Relaxed surfaces of TaY5N6 (C2/c)

Miller indices refer to the conventional cell with roughly a = 5.9 Å, b = 10.1 Å, c = 11.2 Å, beta = 100.0°. A slab's termination, or an adsorbate's site, needn't be the most stable one. Unless it was free, the lattice is the bulk crystal's, which may come from another functional.

A (13-2) slab with N6Ta2Y3 beyond the crystal's formula (N54Ta10Y43), relaxed in r2SCAN:
107
Lattice="10.1403 0 0 -1.69 12.0611 0 0 0 27.3262" pbc="T T F"
Ta 4.225 2.063 7.904
N 2.77 3.287 7.996
N 5.685 3.281 8.004
Y 0.813 4.714 8.288
Y 7.637 4.714 8.291
N 9.297 3.282 8.371
Y 4.23 5.091 8.356
N -0.84 6.457 8.616
N 2.705 6.711 8.769
N 5.764 6.699 8.775
Y 0.878 8.136 8.973
Y 7.581 8.135 8.979
Ta 4.219 8.162 9.309
N 5.756 9.658 9.321
N 2.715 9.636 9.358
N -0.842 9.773 9.515
N 4.221 1.107 9.628
Y 0.77 11.437 9.612
Y 4.244 11.376 9.578
Y 7.603 11.463 9.652
N 0.682 1.099 10.043
N 7.779 1.125 10.063
Ta 9.291 2.575 10.145
Y 2.463 2.717 10.321
Y 5.989 2.707 10.329
N 0.805 4.299 10.565
N 7.65 4.292 10.569
N 4.228 4.383 10.836
Y 2.493 6.007 11.033
Y 5.964 6.002 11.033
Y 9.298 5.999 10.973
N 4.23 7.716 11.221
N 0.724 7.797 11.286
N 7.728 7.798 11.289
Ta -0.847 9.311 11.623
Y 2.504 9.384 11.703
Y 5.944 9.377 11.714
N 0.745 10.929 11.876
N 7.713 10.912 11.914
N 4.223 11.008 12.033
Y 0.836 0.583 12.33
Y 4.235 0.583 12.334
Y 7.599 0.588 12.341
N 9.297 2.257 12.584
N 5.799 2.339 12.675
N 2.667 2.368 12.659
Ta 4.223 3.901 12.934
Y 0.821 3.894 12.993
Y 7.628 3.885 13.004
N 2.65 5.443 13.297
N 5.795 5.439 13.301
N 9.294 5.541 13.483
Y 0.825 7.214 13.661
Y 4.225 7.215 13.663
Y 7.625 7.215 13.665
N -0.844 8.888 13.843
N 2.655 8.99 14.026
N 5.8 8.986 14.029
Y 0.822 10.544 14.322
Y 7.629 10.535 14.334
Ta 4.228 10.528 14.392
N 4.341 0.029 14.651
N 7.474 0 14.667
N 0.844 0.112 14.742
Y 2.541 1.78 14.986
Y 5.905 1.785 14.992
Y 9.304 1.785 14.996
N 4.227 3.421 15.293
N 0.738 3.517 15.412
N 7.705 3.5 15.45
Y 5.946 5.045 15.624
Y 2.506 5.052 15.612
Ta 9.297 5.118 15.703
N 0.722 6.631 16.037
N 7.726 6.632 16.04
N 4.221 6.713 16.105
Y 2.487 8.427 16.294
Y 5.958 8.422 16.293
Y -0.847 8.43 16.353
N 4.222 10.046 16.49
N 0.801 10.138 16.758
N 7.645 10.13 16.761
Y 2.461 11.723 16.997
Y 5.987 11.712 17.005
Ta -0.84 11.854 17.181
N 2.361 1.243 17.263
N 9.458 1.269 17.283
N 5.919 1.261 17.698
Y 0.847 2.966 17.674
Y 7.68 2.992 17.714
Y 4.206 3.053 17.748
N 9.293 4.656 17.811
N 2.694 4.771 18.005
N 5.735 4.793 17.969
Ta 4.232 6.267 18.017
Y 0.869 6.295 18.347
Y 7.572 6.293 18.353
N 2.686 7.73 18.551
N 5.745 7.718 18.557
N -0.85 7.973 18.71
Y 4.22 9.338 18.97
Y 0.813 9.716 19.036
Y 7.638 9.715 19.039
N -0.846 11.148 18.955
N 2.765 11.148 19.323
N 5.681 11.143 19.33
Ta 5.915 0.306 19.422

A (13-2) slab with N2Y beyond the crystal's formula (N50Ta8Y41), relaxed in r2SCAN:
99
Lattice="10.1403 0 0 -1.69 12.0611 0 0 0 26.3655" pbc="T T F"
N 9.302 5.81 7.806
Y 0.793 7.342 7.845
Y 7.665 7.332 7.844
N -0.846 8.861 8.143
N 2.653 9.177 8.313
N 5.806 9.152 8.316
Y 0.892 10.62 8.533
Y 7.573 10.608 8.543
Ta 4.261 10.345 8.737
N 7.48 0.027 8.847
N 4.274 0.103 8.871
N 0.834 0.135 9.059
Y 5.877 1.679 9.145
Y 2.522 1.785 9.205
Y 9.289 1.818 9.183
N 4.218 3.396 9.528
N 0.696 3.545 9.518
N 7.776 3.576 9.535
Ta 9.291 5.049 9.57
Y 5.894 5.011 9.849
Y 2.555 5.033 9.864
N 0.823 6.687 10.024
N 7.635 6.676 10.022
N 4.229 6.65 10.492
Y 2.552 8.327 10.477
Y 5.906 8.309 10.488
Y -0.843 8.422 10.554
N 4.236 10.036 10.689
N 0.724 10.186 10.824
N 7.727 10.185 10.823
Ta -0.846 11.717 11.183
Y 2.511 11.728 11.209
Y 5.935 11.736 11.204
N 2.419 1.221 11.446
N 9.391 1.24 11.444
N 5.919 1.297 11.555
Y 7.62 2.972 11.843
Y 4.23 2.943 11.867
Y 0.824 2.976 11.853
N 9.295 4.63 12.121
N 2.634 4.723 12.171
N 5.822 4.702 12.151
Y 0.827 6.262 12.5
Ta 4.213 6.285 12.479
Y 7.629 6.258 12.495
N 2.661 7.806 12.816
N 5.794 7.805 12.818
N -0.844 7.909 12.995
Y 0.85 9.583 13.182
Y 4.225 9.583 13.183
Y 7.6 9.582 13.183
N -0.846 11.256 13.371
N 2.657 11.36 13.547
N 5.789 11.359 13.549
Y 2.512 0.846 13.871
Ta 5.927 0.82 13.886
Y 9.313 0.843 13.865
N 4.319 2.403 14.214
N 7.506 2.381 14.194
N 0.846 2.474 14.244
Y 2.52 4.132 14.523
Y 9.317 4.129 14.513
Y 5.911 4.162 14.499
N 4.221 5.808 14.81
N 0.749 5.864 14.922
N 7.722 5.884 14.919
Ta -0.844 7.449 15.183
Y 2.515 7.429 15.161
Y 5.939 7.438 15.156
N 0.724 8.981 15.542
N 7.726 8.98 15.542
N 4.215 9.129 15.676
Y -0.847 10.744 15.812
N 5.911 0.455 15.873
Y 5.898 10.838 15.889
Y 2.544 10.857 15.878
N 2.505 0.428 16.343
N 9.317 0.417 16.341
Y 4.246 2.093 16.517
Y 7.586 2.072 16.501
Ta 0.849 2.055 16.795
N 2.364 3.528 16.831
N 9.444 3.56 16.847
N 5.923 3.709 16.837
Y 0.851 5.287 17.182
Y 7.618 5.319 17.161
Y 4.263 5.426 17.221
N -0.834 6.969 17.306
N 5.866 7.002 17.495
N 2.66 7.077 17.518
Ta 4.19 8.82 17.629
Y 7.558 8.545 17.833
Y 0.877 8.557 17.823
N 2.644 10.014 18.05
N 5.798 9.988 18.053
N -0.844 10.304 18.222
Y 0.786 11.834 18.522
Y 7.657 11.824 18.52
N 0.838 1.295 18.559

A (13-2) slab with N4Y5 beyond the crystal's formula (N52Ta8Y45), relaxed in r2SCAN:
105
Lattice="10.1403 0 0 -1.69 12.0611 0 0 0 27.3539" pbc="T T F"
Y 0.79 8.524 7.644
N 2.325 10.011 8.038
N -0.785 9.912 8.316
Y 4.049 11.461 8.274
Y 7.669 11.543 8.344
Y 0.795 11.617 8.439
N 4.261 1.102 8.673
N 0.664 1.228 8.793
N 7.796 1.261 8.769
Y 5.98 2.724 9.013
Y 2.502 2.771 9.04
Ta 9.295 2.645 9.319
N 0.667 4.173 9.407
N 7.756 4.24 9.37
N 4.231 4.353 9.544
Y 9.305 5.923 9.625
Y 2.594 6.01 9.648
Y 5.904 5.983 9.697
N 0.694 7.818 9.852
N 4.253 7.571 10.05
N 7.763 7.786 10.072
Ta -0.964 9.251 10.237
Y 2.544 9.335 10.292
Y 5.887 9.255 10.287
N 7.695 10.88 10.576
N 0.793 11.001 10.66
N 4.21 10.953 10.682
Y 7.568 0.504 10.993
Y 4.244 0.605 11.029
Y 0.872 0.562 11.101
N 9.278 2.249 11.24
N 2.653 2.375 11.327
N 5.818 2.356 11.319
Y 0.87 3.938 11.736
Ta 4.222 3.891 11.685
Y 7.584 3.925 11.739
N 2.63 5.473 11.931
N 5.828 5.472 11.94
N 9.304 5.558 12.121
Y 0.837 7.227 12.314
Y 4.214 7.205 12.356
Y 7.62 7.199 12.36
N -0.851 8.88 12.509
N 2.644 8.976 12.692
N 5.781 8.991 12.656
Y 0.853 10.508 12.983
Ta 4.219 10.483 12.993
Y 7.605 10.509 12.982
N 4.345 0.027 13.308
N 7.492 0.008 13.298
N 0.845 0.079 13.521
Y 2.535 1.776 13.677
Y 5.924 1.781 13.652
Y 9.287 1.771 13.702
N 4.226 3.473 13.833
N 0.725 3.525 14.046
N 7.719 3.544 14.056
Y 2.527 5.105 14.37
Y 5.915 5.104 14.372
Ta 9.302 5.13 14.36
N 0.736 6.638 14.662
N 7.739 6.623 14.698
N 4.232 6.733 14.845
Y -0.834 8.408 14.998
Y 2.543 8.386 15.04
Y 5.901 8.414 14.994
N 4.216 10.055 15.233
N 0.75 10.14 15.423
N 7.693 10.141 15.414
Y 2.51 11.676 15.618
Y 5.937 11.688 15.615
Ta -0.842 11.722 15.669
N 2.418 1.177 16.027
N 9.393 1.196 16.035
N 5.933 1.303 16.114
Y 0.826 2.947 16.325
Y 4.198 2.99 16.253
Y 7.643 3.048 16.361
N 2.588 4.612 16.694
N 9.31 4.66 16.672
N 5.826 4.734 16.778
Y 0.836 6.278 17.061
Ta 4.344 6.363 17.117
Y 7.633 6.359 17.067
N 5.758 7.827 17.281
N -0.873 8.043 17.304
N 2.686 7.795 17.502
Y 0.786 9.603 17.706
Y 7.616 9.63 17.657
Y 4.215 9.691 17.729
N -0.851 11.26 17.81
N 2.713 11.441 17.947
Ta 5.915 0.908 18.035
N 5.764 11.374 17.984
Y 2.568 0.782 18.314
Y 9.23 0.828 18.341
N 4.407 2.324 18.561
N 7.415 2.291 18.585
N 0.809 2.451 18.681
Y 2.585 3.996 18.915
Y 5.852 4.071 19.01
N 4.165 5.701 19.038
Y 9.472 4.152 19.08
N 1.055 5.602 19.316
Y 2.59 7.089 19.71

A (13-2) slab with N6Y7 beyond the crystal's formula (N54Ta8Y47), relaxed in r2SCAN:
109
Lattice="10.1403 0 0 -1.69 12.0611 0 0 0 27.3545" pbc="T T F"
Y 0.866 8.441 7.639
Y 7.552 8.467 7.634
N 2.335 9.978 8.041
N 6.084 10.002 8.036
N -0.853 9.827 8.175
Y 4.16 11.318 8.233
Y 0.806 11.587 8.384
Y 7.61 11.633 8.375
N 4.241 1.086 8.654
N 0.722 1.25 8.806
N 7.801 1.264 8.786
Y 5.968 2.689 8.985
Y 2.508 2.751 9.021
Ta 9.3 2.69 9.334
N 0.669 4.177 9.393
N 7.791 4.173 9.389
Y 9.294 5.927 9.525
N 4.237 4.334 9.563
Y 2.585 5.997 9.688
Y 5.871 5.978 9.686
N 0.739 7.798 9.877
N 7.706 7.81 9.878
N 4.228 7.555 10.084
Y 2.559 9.311 10.29
Y 5.873 9.318 10.274
Ta -0.857 9.356 10.319
N 0.719 10.908 10.612
N 7.722 10.921 10.627
N 4.218 10.965 10.642
Y 7.558 0.534 11.024
Y 4.242 0.58 10.987
Y 0.873 0.572 11.086
N 5.807 2.336 11.312
N 9.286 2.263 11.255
N 2.662 2.373 11.332
Y 0.873 3.937 11.735
Ta 4.218 3.871 11.67
Y 7.577 3.928 11.725
N 2.63 5.468 11.94
N 5.828 5.47 11.94
N 9.295 5.561 12.164
Y 0.839 7.227 12.296
Y 7.608 7.227 12.295
Y 4.227 7.201 12.381
N -0.849 8.885 12.474
N 2.657 8.985 12.707
N 5.787 8.987 12.706
Y 0.855 10.51 12.989
Y 7.597 10.512 12.991
Ta 4.222 10.451 13.071
N 4.349 0.012 13.301
N 7.483 0.002 13.311
N 0.845 0.09 13.523
Y 2.535 1.776 13.677
Y 5.914 1.765 13.651
Y 9.297 1.787 13.703
N 4.225 3.462 13.832
N 7.727 3.551 14.043
N 0.721 3.541 14.054
Ta 9.299 5.162 14.284
Y 2.525 5.103 14.365
Y 5.923 5.102 14.364
N 0.723 6.628 14.647
N 7.734 6.626 14.649
N 4.229 6.729 14.88
Y -0.847 8.413 14.973
Y 2.542 8.386 15.058
Y 5.912 8.386 15.059
N 4.226 10.052 15.191
N 0.75 10.145 15.414
N 7.692 10.143 15.415
Y 2.507 11.676 15.619
Y 5.943 11.685 15.63
Ta -0.838 11.743 15.684
N 2.408 1.18 16.023
N 9.403 1.216 16.043
N 5.925 1.289 16.1
Y 4.197 2.98 16.269
Y 7.652 3.019 16.33
Y 0.828 2.973 16.367
N 9.302 4.649 16.712
N 2.662 4.705 16.743
N 5.798 4.692 16.727
Ta 4.237 6.258 17.035
Y 0.821 6.302 17.065
Y 7.648 6.295 17.081
N -0.848 8.058 17.27
N 2.641 7.815 17.477
N 5.814 7.803 17.477
Y 0.795 9.616 17.667
Y 7.649 9.635 17.668
Y 4.226 9.686 17.83
N -0.857 11.279 17.791
Ta 5.91 0.863 18.02
N 2.711 11.436 17.962
N 5.729 11.441 17.965
Y 2.563 0.801 18.334
Y 9.243 0.863 18.37
N 4.348 2.303 18.548
N 7.41 2.289 18.568
N 0.829 2.466 18.701
Y 2.574 4.027 18.971
Y 5.91 3.981 18.98
Y 9.36 4.295 19.121
N 4.233 5.786 19.18
N 1.045 5.635 19.313
N 7.437 5.611 19.318
Y 5.969 7.147 19.72
Y 2.514 7.172 19.716
